Relaxed structures: C2/c Ta6S(001) on P4/mmm TiAl(101)

3 cells of Ta6S(001) on 8 of TiAl(101), with [1-10] along [1-2-1]; the film is strained by +0.4% and −1.2% in the plane and +0.4% along its normal. The learned potential PET-MAD placed the film on the substrate, for up to three pairs of terminations. DFT then relaxed up to 6 Å on each side of the interface, with the rest of the substrate held and the rest of the film rigid, and the same atoms of each slab alone.

The interface (40 Al, 12 S, 72 Ta and 40 Ti atoms), relaxed in r2SCAN+rVV10:
164
Lattice="5.6124 4.9365 0 -11.2248 9.873 0 0 0 38.4" pbc="T T F"
Al -4.211 5.988 7.556
Al -1.405 5.988 7.556
Al 1.401 5.988 7.556
Al 4.207 5.988 7.556
Al -9.824 10.925 7.556
Al -7.017 10.925 7.556
Al -4.211 10.925 7.556
Al -1.405 10.925 7.556
Ti -2.808 3.506 7.678
Ti -0.002 3.506 7.678
Ti 2.805 3.506 7.678
Ti -8.42 8.443 7.678
Ti -5.614 8.442 7.678
Ti -2.808 8.443 7.678
Ti -0.002 8.443 7.678
Ti -5.614 13.379 7.678
Al -1.402 2.625 9.934
Al 1.404 2.625 9.934
Al -7.015 7.562 9.934
Al -4.208 7.562 9.934
Al -1.402 7.562 9.934
Al 1.404 7.562 9.934
Al -7.015 12.498 9.934
Al -4.208 12.498 9.934
Ti -0.001 0.156 9.958
Ti -5.614 5.093 9.958
Ti -2.807 5.093 9.958
Ti -0.001 5.093 9.958
Ti 2.805 5.093 9.958
Ti -8.42 10.029 9.958
Ti -5.614 10.029 9.958
Ti -2.807 10.029 9.958
Ti 0 1.746 12.246
Al -4.209 4.214 12.246
Al -1.403 4.214 12.246
Al 1.403 4.214 12.246
Al 4.209 4.214 12.246
Ti -5.612 6.683 12.246
Ti -2.806 6.683 12.246
Ti 0 6.683 12.246
Ti 2.806 6.683 12.246
Al -9.822 9.151 12.246
Al -7.016 9.151 12.246
Al -4.209 9.151 12.246
Al -1.403 9.151 12.246
Ti -8.419 11.619 12.246
Ti -5.612 11.619 12.246
Ti -2.806 11.619 12.246
Ti 2.883 3.335 14.417
Ti -2.917 3.303 14.498
Al 1.34 5.737 14.47
Al -4.26 5.821 14.524
Al 4.184 5.822 14.46
Ti -0.073 8.338 14.486
Al -9.756 10.723 14.487
Ti -5.538 13.182 14.53
Ti -0.042 3.287 14.607
Ti -5.645 8.251 14.596
Ti -2.811 8.254 14.597
Al -7.027 10.714 14.587
Al -1.43 10.761 14.575
Al -1.372 5.843 14.726
Al -4.191 10.756 14.652
Ti -8.42 8.255 14.804
Al 1.598 2.469 16.533
Ti -0.042 0.128 16.631
Ti 2.806 4.912 16.613
Al 1.052 7.133 16.617
Al -1.807 2.54 16.84
Ti -2.973 4.967 16.756
Al -4.204 7.452 16.845
Al -6.751 12.323 16.761
Ti -5.578 9.865 16.851
Ti -2.686 9.922 16.943
Ti -0.109 9.877 16.944
Al -6.981 7.516 17.228
Ti 0.024 4.755 17.276
Ti -8.574 9.967 17.348
Ta -4.112 12.099 17.775
Ta -1.646 7.108 17.861
Ta 0.045 1.955 18.564
Al 1.43 8.395 18.646
Al 3.023 3.192 18.661
Ta 2.981 5.98 19.21
Ta -4.443 6.061 19.183
Ta -3.729 9.152 19.195
Ta -6.443 10.932 19.242
Ta -1.715 4.29 19.311
Ta -5.526 14.013 19.313
Ta -1.799 11.269 19.809
Ta -8.271 8.736 19.911
Ta 0.128 6.4 20.013
Ta -0.89 8.865 19.957
Ta 0.991 3.889 20.206
Ta -9.215 11.196 20.291
Ta -5.533 8.545 20.937
Ta -2.584 6.697 21.118
Ta -4.483 11.618 21.076
Ta 3.795 3.607 21.202
Ta -3.685 3.698 21.169
Ta -0.777 1.663 21.261
Ta -5.517 5.68 21.97
Ta 1.981 5.662 22.05
Ta -2.769 9.573 22.087
Ta -7.282 10.47 22.052
Ta -0.899 4.636 22.208
Ta -10.196 9.443 22.196
Ta -7.712 7.565 22.683
S -4.213 7.584 22.809
Ta -0.257 7.689 22.755
S -2.323 2.618 22.881
Ta 1.646 2.711 22.859
S -6.006 12.4 22.858
S -1.137 9.737 23.942
Ta -3.241 4.702 24.002
Ta 4.242 4.702 24.002
S 0.755 4.781 23.99
Ta -5.112 9.639 24.002
S -8.588 9.681 23.982
Ta -0.7 2.816 24.646
Ta -2.571 7.752 24.646
Ta -4.441 12.688 24.646
Ta -5.497 6.732 24.761
Ta 1.986 6.732 24.761
Ta -7.368 11.669 24.761
Ta -0.817 5.7 25.684
Ta -10.171 10.636 25.684
Ta -2.688 10.636 25.684
Ta 2.094 3.784 25.796
Ta -7.26 8.721 25.796
Ta 0.224 8.721 25.796
Ta -3.592 6 26.642
Ta 3.892 6 26.642
Ta -5.462 10.936 26.642
Ta -2.59 3.559 26.669
Ta -4.461 8.496 26.669
Ta -6.332 13.432 26.669
Ta 0.208 3.095 27.594
Ta -1.663 8.032 27.594
Ta -3.534 12.969 27.594
Ta -6.37 6.348 27.672
Ta 1.113 6.348 27.672
Ta -8.241 11.285 27.672
Ta 0.194 0.438 28.589
Ta -1.677 5.375 28.589
Ta -3.548 10.311 28.589
Ta -4.475 4.243 28.696
Ta 3.008 4.243 28.696
Ta -6.346 9.179 28.696
Ta -2.228 2.324 29.237
Ta -4.099 7.261 29.237
Ta -5.97 12.197 29.237
S 0.375 4.544 29.645
S -8.979 9.481 29.645
S -1.496 9.481 29.645
Ta 1.877 2.256 30.088
Ta -7.477 7.192 30.088
Ta 0.007 7.192 30.088
S -3.011 5.435 30.662
S 4.472 5.435 30.662
S -4.881 10.372 30.662
Ta -5.383 5.505 30.898
Ta 2.1 5.505 30.898
Ta -7.254 10.441 30.898

The strained slab of C2/c Ta6S(001) alone (12 S and 72 Ta atoms), relaxed in r2SCAN+rVV10:
84
Lattice="5.6124 4.9365 0 -11.2248 9.873 0 0 0 25.6" pbc="T T F"
Ta -0.35 1.965 6.559
Ta -2.221 6.901 6.559
Ta -4.093 11.838 6.56
Ta -4.574 6.001 7.383
Ta 2.91 6 7.383
Ta -6.444 10.934 7.383
Ta -1.927 4.221 7.469
Ta -3.797 9.157 7.469
Ta -5.67 14.096 7.469
Ta 0.89 3.853 8.121
Ta -8.465 8.79 8.121
Ta -0.98 8.79 8.121
Ta -0.019 6.345 8.178
Ta -9.372 11.282 8.179
Ta -1.889 11.282 8.179
Ta -3.805 3.63 9.169
Ta 3.678 3.63 9.17
Ta -5.676 8.566 9.169
Ta -0.886 1.728 9.328
Ta -2.756 6.664 9.328
Ta -4.627 11.6 9.329
Ta -5.599 5.597 10.123
Ta 1.884 5.597 10.123
Ta -7.469 10.533 10.123
Ta -1.011 4.567 10.272
Ta -10.365 9.504 10.272
Ta -2.882 9.504 10.272
Ta 1.511 2.683 10.876
Ta -7.843 7.619 10.876
Ta -0.359 7.619 10.876
S -2.503 2.602 10.976
S -4.373 7.538 10.976
S -6.244 12.475 10.976
Ta -3.4 4.679 12.111
S 0.623 4.743 12.078
Ta 4.084 4.679 12.111
Ta -5.27 9.615 12.111
S -8.731 9.679 12.078
S -1.247 9.679 12.078
Ta -0.858 2.792 12.755
Ta -2.729 7.729 12.755
Ta -4.599 12.665 12.755
Ta -5.656 6.709 12.87
Ta 1.827 6.709 12.87
Ta -7.527 11.646 12.87
Ta -0.975 5.676 13.793
Ta -10.329 10.613 13.793
Ta -2.846 10.613 13.793
Ta 1.936 3.761 13.905
Ta -7.418 8.698 13.905
Ta 0.065 8.698 13.905
Ta -2.748 3.536 14.778
Ta -3.75 5.977 14.751
Ta 3.733 5.977 14.751
Ta -4.619 8.472 14.778
Ta -5.621 10.913 14.751
Ta -6.49 13.409 14.778
Ta 0.05 3.072 15.703
Ta -1.821 8.009 15.703
Ta -3.692 12.945 15.703
Ta -6.529 6.325 15.781
Ta 0.955 6.325 15.781
Ta -8.399 11.262 15.781
Ta 0.036 0.415 16.698
Ta -1.835 5.352 16.698
Ta -3.706 10.288 16.698
Ta -4.633 4.219 16.805
Ta 2.85 4.219 16.805
Ta -6.504 9.156 16.805
Ta -2.386 2.301 17.346
Ta -4.257 7.237 17.346
Ta -6.128 12.174 17.346
S 0.217 4.521 17.754
S -9.137 9.457 17.754
S -1.654 9.457 17.754
Ta 1.719 2.232 18.197
Ta -7.635 7.169 18.197
Ta -0.152 7.169 18.197
S -3.169 5.412 18.771
S 4.314 5.412 18.771
S -5.04 10.348 18.771
Ta -5.541 5.481 19.007
Ta 1.942 5.481 19.007
Ta -7.412 10.418 19.007

The interface (40 Al, 12 S, 72 Ta and 40 Ti atoms), relaxed in r2SCAN+rVV10:
164
Lattice="5.6124 4.9365 0 -11.2248 9.873 0 0 0 38.4" pbc="T T F"
Al -4.211 5.988 7.518
Al -1.405 5.988 7.518
Al 1.401 5.988 7.518
Al 4.207 5.988 7.518
Al -9.824 10.925 7.518
Al -7.017 10.925 7.518
Al -4.211 10.925 7.518
Al -1.405 10.925 7.518
Ti -2.808 3.506 7.639
Ti -0.002 3.506 7.639
Ti 2.805 3.506 7.639
Ti -8.42 8.443 7.639
Ti -5.614 8.442 7.639
Ti -2.808 8.443 7.639
Ti -0.002 8.443 7.639
Ti -5.614 13.379 7.639
Ti -0.001 0.156 9.919
Al -1.402 2.625 9.896
Al 1.404 2.625 9.896
Ti -5.614 5.093 9.919
Ti -2.807 5.093 9.919
Ti -0.001 5.093 9.919
Ti 2.805 5.093 9.919
Al -7.015 7.562 9.896
Al -4.208 7.562 9.896
Al -1.402 7.562 9.896
Al 1.404 7.562 9.896
Ti -8.42 10.029 9.919
Ti -5.614 10.029 9.919
Ti -2.807 10.029 9.919
Al -7.015 12.498 9.896
Al -4.208 12.498 9.896
Ti 0 1.746 12.208
Al -4.209 4.214 12.208
Al -1.403 4.214 12.208
Al 1.403 4.214 12.208
Al 4.209 4.214 12.208
Ti -5.612 6.683 12.208
Ti -2.806 6.683 12.208
Ti 0 6.683 12.208
Ti 2.806 6.683 12.208
Al -9.822 9.151 12.208
Al -7.016 9.151 12.208
Al -4.209 9.151 12.208
Al -1.403 9.151 12.208
Ti -8.419 11.619 12.208
Ti -5.612 11.619 12.208
Ti -2.806 11.619 12.208
Ti -8.486 8.337 14.361
Ti -5.59 8.264 14.366
Al -4.178 10.758 14.446
Ti 2.774 3.309 14.52
Ti -2.748 3.359 14.46
Al 1.411 5.765 14.529
Ti -2.776 8.296 14.539
Al -7.055 10.746 14.478
Al -1.389 10.691 14.488
Ti -5.66 13.254 14.484
Ti 0.031 3.362 14.555
Al -4.221 5.781 14.622
Al 4.19 5.807 14.612
Al -9.848 10.731 14.587
Al -1.409 5.822 14.66
Ti 0.039 8.245 14.886
Al -7.185 7.485 16.316
Al 1.825 7.125 16.636
Ti -5.588 9.874 16.601
Al -4.226 12.344 16.577
Al -4.274 7.509 16.691
Al -6.891 12.332 16.67
Al -1.209 2.423 16.789
Al 1.444 2.294 16.854
Ti 0.034 5.044 16.988
Ti -8.304 9.906 17.024
Ti -2.923 9.951 16.958
Ti -2.921 4.78 17.106
Ti 2.927 4.772 17.102
Al -1.586 7.29 17.124
Ti -5.907 5.429 17.25
Ti -5.589 14.58 17.654
Ta 0.707 8.363 18.544
Ta -6.495 8.092 18.638
S 1.113 3.799 18.725
S -9.103 8.511 18.841
Ta -5.349 11.412 18.945
S -1.701 9.248 18.977
Ta 3.13 7.022 19.15
Ta -7.848 12.45 19.093
Ta -4.012 6.694 19.209
S 4.195 4.841 19.676
S -3.174 4.48 19.86
Ta 0.94 1.678 20.12
S -5.086 9.24 20.07
Ta -0.79 6.856 20.157
Ta -2.599 11.549 20.176
Ta -7.701 9.83 20.634
Ta -1.006 3.839 20.747
Ta 1.816 4.948 20.738
Ta -0.067 9.904 20.752
Ta -5.007 13.593 20.798
Ta -2.96 8.644 20.998
Ta 1.736 7.717 21.748
Ta -5.784 7.641 21.835
Ta -7.628 12.613 21.845
Ta -1.143 1.127 21.9
Ta -2.936 5.952 21.921
Ta -4.825 10.905 21.918
Ta -0.146 5.572 22.743
Ta -9.555 10.479 22.733
Ta 0.832 3.118 22.767
Ta -8.557 8.042 22.778
Ta -1.011 8.063 22.831
Ta -2.038 10.481 22.831
Ta -1.942 3.439 23.742
Ta -4.853 5.342 23.701
Ta 2.601 5.336 23.666
Ta -6.768 10.246 23.669
Ta -3.831 8.327 23.811
Ta -5.692 13.288 23.768
Ta -6.618 7.311 24.698
Ta 0.865 7.311 24.698
Ta -8.489 12.248 24.698
Ta -0.193 1.355 24.811
Ta -2.064 6.292 24.811
Ta -3.935 11.228 24.811
S -3.503 4.325 25.482
S 3.98 4.325 25.482
Ta 0.475 4.405 25.455
Ta -8.879 9.341 25.455
S -5.374 9.262 25.482
Ta -1.395 9.341 25.455
S 1.468 1.53 26.565
S -0.403 6.466 26.565
S -2.274 11.402 26.565
Ta -4.404 6.399 26.684
Ta 3.079 6.399 26.684
Ta -6.275 11.336 26.684
Ta -1.889 4.52 27.288
Ta -3.759 9.456 27.288
Ta -5.63 14.393 27.288
Ta 2.697 3.485 27.411
Ta -6.657 8.422 27.411
Ta 0.826 8.422 27.411
Ta -0.135 2.417 28.207
Ta -2.006 7.354 28.207
Ta -3.877 12.29 28.207
Ta 0.931 5.523 28.404
Ta -8.423 10.46 28.404
Ta -0.94 10.46 28.404
Ta -2.868 2.754 29.392
Ta -3.762 5.244 29.418
Ta 3.721 5.244 29.418
Ta -4.739 7.69 29.392
Ta -5.633 10.18 29.418
Ta -6.61 12.627 29.392
Ta -1.003 4.862 30.049
Ta -10.357 9.799 30.049
Ta -2.874 9.799 30.049
Ta 1.695 3.102 30.078
Ta -7.659 8.039 30.078
Ta -0.176 8.039 30.078
Ta -0.645 2.199 30.973
Ta -2.516 7.136 30.973
Ta -4.387 12.072 30.973

The strained slab of C2/c Ta6S(001) alone (12 S and 72 Ta atoms), relaxed in r2SCAN+rVV10:
84
Lattice="5.6124 4.9365 0 -11.2248 9.873 0 0 0 25.92" pbc="T T F"
S -1.716 7.639 6.435
S -4.191 12.525 6.725
Ta 0.45 8.753 6.895
S 0.856 3.85 7.124
Ta -6.077 7.194 7.313
S -0.434 0.718 7.516
Ta 3.466 4.006 7.493
Ta -3.642 6.536 7.486
Ta 2.708 6.908 7.713
Ta -6.301 11.685 7.671
S -5.246 9.423 8.066
S -3.205 4.341 8.214
Ta 1.53 1.863 8.478
Ta -2.757 11.725 8.501
Ta -0.598 6.864 8.563
Ta -4.968 13.716 9.034
Ta -0.987 3.783 9.067
Ta -2.947 8.74 9.138
Ta -7.649 9.682 9.091
Ta -0.187 9.916 9.11
Ta 1.765 4.92 9.232
Ta -5.667 7.706 10.04
Ta -1.163 1.059 10.053
Ta -7.566 12.603 10.127
Ta -2.904 5.945 10.216
Ta 1.728 7.724 10.16
Ta -4.905 10.908 10.187
Ta 0.835 3.08 11.107
Ta -0.164 5.545 11.125
Ta -8.558 8.044 11.111
Ta -1.052 8.063 11.142
Ta -9.532 10.477 11.069
Ta -2.073 10.495 11.112
Ta 2.637 5.338 12.026
Ta -4.862 5.354 12.02
Ta -6.745 10.252 12.017
Ta -1.932 3.392 12.102
Ta -3.815 8.329 12.071
Ta -5.689 13.292 12.071
Ta -6.612 7.303 13.019
Ta 0.871 7.303 13.019
Ta -8.483 12.24 13.019
Ta -0.187 1.347 13.132
Ta -2.058 6.284 13.132
Ta -3.929 11.22 13.132
S -3.497 4.317 13.803
S 3.986 4.317 13.803
Ta 0.481 4.397 13.776
Ta -8.873 9.333 13.776
S -5.368 9.254 13.803
Ta -1.389 9.333 13.776
S 1.474 1.521 14.886
S -0.397 6.458 14.886
S -2.268 11.394 14.886
Ta -4.398 6.391 15.006
Ta 3.085 6.391 15.006
Ta -6.269 11.328 15.006
Ta -1.883 4.511 15.609
Ta -3.753 9.448 15.609
Ta -5.624 14.384 15.609
Ta 2.703 3.477 15.732
Ta -6.651 8.414 15.732
Ta 0.832 8.414 15.732
Ta -0.129 2.409 16.528
Ta -2 7.346 16.528
Ta -3.871 12.282 16.528
Ta 0.937 5.515 16.726
Ta -8.417 10.452 16.726
Ta -0.934 10.452 16.726
Ta -2.862 2.745 17.713
Ta -3.756 5.236 17.739
Ta 3.727 5.235 17.739
Ta -4.733 7.682 17.713
Ta -5.627 10.172 17.739
Ta -6.604 12.618 17.713
Ta 1.701 3.094 18.399
Ta -0.997 4.854 18.371
Ta -7.653 8.031 18.399
Ta -0.17 8.031 18.399
Ta -10.351 9.79 18.371
Ta -2.868 9.79 18.371
Ta -0.639 2.191 19.294
Ta -2.51 7.128 19.294
Ta -4.381 12.064 19.294
